Relaxed surfaces of KAlHg2Te4 (P3121)

Miller indices refer to the conventional cell with roughly a = 7.3 Å, c = 18.7 Å. A slab's termination, or an adsorbate's site, needn't be the most stable one. Unless it was free, the lattice is the bulk crystal's, which may come from another functional.

A (0001) slab (6 Al, 12 Hg, 6 K and 24 Te atoms), relaxed in r2SCAN:
48
Lattice="7.305 0 0 0 12.6526 0 0 0 34.4372" pbc="T T F"
K 3.493 0.163 8.415
Te 1.905 3.365 8.715
Te 5.514 9.857 8.713
Hg 3.521 8.529 9.912
Hg 7.149 2.3 10.038
Te 5.295 4.923 10.575
Al 2.7 4.661 10.87
Te 1.597 11.203 10.861
Al 6.272 11.012 10.953
Te 1.703 7.069 11.221
Te 5.328 0.799 11.337
Hg 5.771 7.211 11.891
Hg 2.01 0.902 12.099
Te 1.851 3.41 13.045
Te 5.493 9.632 13.051
K 5.482 3.224 14.093
K 1.866 9.411 14.114
Te 3.465 0.099 15.069
Te 7.102 6.417 15.083
Hg 1.847 5.052 16.148
Hg 5.521 11.368 16.095
Te 0.39 2.118 16.994
Te 4.053 8.467 17.044
Al 5.581 6.334 17.231
Al 1.929 12.645 17.206
Te 4.042 4.208 17.443
Te 0.401 10.512 17.393
Hg 5.5 1.275 18.289
Hg 1.869 7.611 18.342
Te 7.118 6.227 19.369
Te 3.449 12.561 19.354
K 1.829 3.102 20.344
K 5.518 9.568 20.323
Te 5.503 2.917 21.392
Te 1.841 9.347 21.386
Hg 5.663 5.425 22.338
Hg 2.119 11.767 22.546
Te 1.675 5.528 23.1
Te 5.355 11.909 23.216
Al 2.619 7.967 23.485
Al 6.352 1.665 23.567
Te 5.25 7.776 23.576
Te 1.643 1.403 23.862
Hg 3.496 4.026 24.399
Hg 7.173 10.45 24.525
Te 5.558 2.961 25.723
Te 1.861 9.121 25.724
K 7.145 6.163 26.022

A (0001) slab (3 Al, 6 Hg, 3 K and 12 Te atoms), relaxed in r2SCAN with the first 12 atoms held:
24
Lattice="7.305 0 0 -3.6525 6.3263 0 0 0 33.4365" pbc="T T F"
Hg 5.505 1.289 12.004
Te -0.195 6.248 13.072
K 1.85 3.205 14.072
Te 5.509 2.955 15.073
Hg -1.636 5.412 16.141
Te 1.611 5.607 17.008
Al -0.966 1.674 17.219
Te 1.644 1.408 17.429
Hg 3.437 4.123 18.296
Te -1.661 3.033 19.364
K 3.604 0 20.365
Te 1.992 3.293 21.365
K 5.255 2.922 8.418
Te -0.319 6.172 8.646
Hg 1.748 4.941 9.939
Te 0.429 2.092 10.639
Al -1.688 6.298 10.925
Te 3.991 4.263 11.313
Hg -0.207 2.326 22.62
Te -1.949 4.983 23.157
Al 2.769 4.65 23.503
Te 5.294 0.686 23.724
Hg 2.095 0.964 24.477
Te 1.976 3.359 25.632

A (10-12) slab (6 Al, 12 Hg, 6 K and 24 Te atoms), relaxed in r2SCAN with the first 18 atoms held:
48
Lattice="7.305 0 0 0 22.7252 0 0 0 25.7165" pbc="T T F"
Hg 3.437 3.987 10.909
K 1.85 13.896 11.141
Te 1.611 10.12 11.502
Te 3.457 20.033 11.49
Hg 5.669 10.95 11.823
Te 0.398 17.284 12.115
Al 6.339 1.728 12.344
Te 5.644 4.267 12.409
Te 1.644 1.755 12.681
Te 5.297 8.586 13.035
Te 1.992 6.074 13.307
Al 2.686 8.613 13.373
Te 4.05 15.782 13.601
Hg 2.016 22.117 13.894
Te 5.263 0.22 14.215
Te 7.11 13.033 14.226
K 5.503 19.17 14.575
Hg 7.089 6.354 14.807
Te 1.583 12.237 7.679
Te 5.466 9.325 8.188
Te 0.447 19.457 8.358
Te 1.952 4.492 8.709
Al 6.704 11.492 8.66
Te 3.442 16.538 8.964
Hg 3.105 10.394 9.113
Hg 7.264 2.865 9.311
K 1.906 22.486 9.578
Te 5.632 0.856 9.938
Hg 5.62 19.884 9.898
Al 1.928 18.279 10.196
Te 5.472 13.125 10.273
K 7.275 7.112 10.421
Hg 5.503 16.733 10.657
Hg 1.85 16.333 15.059
K 3.622 3.229 15.296
Te 1.819 19.941 15.444
Al 5.58 14.787 15.52
Te 1.98 9.485 15.779
Hg 1.968 13.182 15.819
K 5.559 10.58 16.138
Hg 3.611 7.475 16.405
Hg 6.758 22.672 16.604
Te 7.094 16.528 16.752
Te 5.605 5.849 17.007
Al 3.052 21.575 17.056
Te 4.099 13.609 17.358
Te 1.813 1.016 17.528
Te 5.236 20.829 18.038

A (01-12) slab (6 Al, 12 Hg, 6 K and 24 Te atoms), relaxed in r2SCAN with the first 16 atoms held:
48
Lattice="7.305 0 0 0 22.7252 0 0 0 26.392" pbc="T T F"
K 5.503 6.965 11.41
Te 3.457 0.788 11.698
Hg 5.505 2.436 12.239
Te 0.398 3.973 12.219
Te 1.992 16.496 12.531
Hg 2.016 20.498 12.712
Hg 7.089 17.99 12.842
Te 1.611 11.588 13.035
Te 5.263 19.886 13.357
Hg 3.437 13.485 13.55
Hg 5.669 10.977 13.68
Te 5.644 14.978 13.861
Te 4.05 4.776 14.173
Hg 1.852 6.313 14.153
Te 7.11 7.961 14.694
K 1.85 1.784 14.982
Te 5.715 7.867 7.18
Hg 7.255 9.777 8.232
Te 1.85 11.619 8.632
Hg 3.607 7.987 8.769
Te 0.397 1.192 8.871
Hg 5.582 2.791 9.008
Te 3.464 4.369 9.301
K 5.738 20.962 9.946
Te 5.558 17.273 9.992
Te 2.108 20.043 10.057
Al 1.911 2.601 10.508
K 7.112 13.988 10.692
Te 1.893 7.982 10.832
Al 3.306 17.882 10.806
Al 2.616 10.512 10.877
Te 5.261 10.755 11.027
Te 1.609 20.72 15.365
Al 6.269 20.962 15.515
Te 5.546 0.767 15.56
Al 6.959 13.593 15.586
K 3.46 17.486 15.7
Al 5.564 6.148 15.884
Te 5.761 11.431 16.334
K 2.086 10.512 16.446
Te 1.905 14.201 16.4
Te 7.117 4.381 17.09
Hg 1.93 5.958 17.384
Te 4.05 7.557 17.521
Hg 7.26 0.762 17.623
Te 5.503 19.855 17.76
Hg 3.603 21.697 18.16
Te 2.063 0.882 19.212

A (10-10) slab (6 Al, 12 Hg, 6 K and 24 Te atoms), relaxed in r2SCAN with the first 18 atoms held:
48
Lattice="7.305 0 0 0 18.8772 0 0 0 28.2964" pbc="T T F"
Hg 5.669 8.361 11.9
Hg 1.852 2.069 12.274
Te 5.297 15.521 12.393
Al 2.686 15.731 12.659
Te 4.05 3.357 13.113
Hg 3.437 10.516 13.188
Te 1.856 17.877 13.94
Te 1.992 13.585 14.018
K 1.85 6.292 14.106
K 5.503 0 14.19
Te 5.644 11.584 14.278
Te 5.509 7.293 14.356
Hg 7.089 14.653 15.108
Te 0.398 2.936 15.183
Al 6.339 9.439 15.638
Te 1.644 9.649 15.903
Hg 5.505 4.224 16.023
Hg 2.016 16.809 16.397
Te 2.091 7.479 7.749
Te 1.825 11.472 7.922
K 5.702 6.532 8.062
Te 4.021 3.282 8.771
Hg 2.115 13.786 9.14
Hg 2.098 5.173 9.384
Al 2.721 9.423 9.352
Te 5.328 9.711 9.617
Te 1.879 16.244 10.193
Te 7.223 1.269 10.521
Al 5.466 3.365 10.889
Te 7.223 5.281 11.177
K 7.102 12.29 11.211
Hg 6.585 17.547 11.168
Te 1.646 9.161 11.743
Te 5.299 16.009 16.553
Te 3.571 1.012 17.119
Hg 2.932 7.623 17.128
K 3.45 12.879 17.086
Al 1.813 2.927 17.408
Te 3.571 5.024 17.775
Te 5.532 8.925 18.103
Te 1.676 15.459 18.679
Hg 5.75 1.119 18.912
Al 6.374 15.747 18.944
Hg 5.768 11.384 19.156
Te 0.368 3.011 19.526
K 2.049 18.637 20.234
Te 5.478 13.698 20.374
Te 5.744 17.691 20.547
